Relaxed crystal structures

ReAl6 (Cmcm), relaxed in r2SCAN:
{"group": "Cmcm", "cell": {"a": 7.593, "b": 6.574, "c": 8.987}, "sites": [["Re", "4c", 0, 0.0426, 0.25], ["Al", "8e", 0.1754, 0, 0], ["Al", "8f", 0, 0.3673, 0.1003], ["Al", "8g", 0.1808, 0.7078, 0.25]]}

RuAl6 (Cmcm), relaxed in r2SCAN:
{"group": "Cmcm", "cell": {"a": 7.464, "b": 6.504, "c": 8.946}, "sites": [["Ru", "4c", 0, 0.0349, 0.25], ["Al", "8e", 0.1806, 0, 0], ["Al", "8f", 0, 0.3577, 0.0989], ["Al", "8g", 0.1805, 0.7007, 0.25]]}

ReAl6H (Cmcm), no spin, relaxed in r2SCAN:
{"group": "Cmcm", "cell": {"a": 7.559, "b": 6.747, "c": 8.95}, "sites": [["Re", "4c", 0, 0.0364, 0.25], ["Al", "8e", 0.1823, 0, 0], ["Al", "8f", 0, 0.3398, 0.08], ["Al", "8g", 0.1906, 0.7177, 0.25], ["H", "4c", 0, 0.5306, 0.25]]}

MoAl6 (Cmcm), relaxed in r2SCAN:
{"group": "Cmcm", "cell": {"a": 7.666, "b": 6.755, "c": 8.981}, "sites": [["Mo", "4c", 0, 0.0482, 0.25], ["Al", "8e", 0.1744, 0, 0], ["Al", "8f", 0, 0.374, 0.1036], ["Al", "8g", 0.18, 0.7124, 0.25]]}

CrAl6 (Cmcm), relaxed in r2SCAN:
{"group": "Cmcm", "cell": {"a": 7.584, "b": 6.489, "c": 8.934}, "sites": [["Cr", "4c", 0, 0.0404, 0.25], ["Al", "8e", 0.1732, 0, 0], ["Al", "8f", 0, 0.3631, 0.1012], ["Al", "8g", 0.1851, 0.712, 0.25]]}

CuAl6 (Cmcm), relaxed in r2SCAN:
{"group": "Cmcm", "cell": {"a": 7.634, "b": 6.104, "c": 9.416}, "sites": [["Cu", "4c", 0, 0.0199, 0.25], ["Al", "8e", 0.1838, 0, 0], ["Al", "8f", 0, 0.3615, 0.1074], ["Al", "8g", 0.1894, 0.6929, 0.25]]}

MnAl6 (Cmcm), no spin, relaxed in r2SCAN:
{"group": "Cmcm", "cell": {"a": 7.481, "b": 6.405, "c": 8.731}, "sites": [["Mn", "4c", 0, 0.0412, 0.25], ["Al", "8e", 0.1732, 0, 0], ["Al", "8f", 0, 0.3577, 0.0998], ["Al", "8g", 0.1831, 0.7123, 0.25]]}
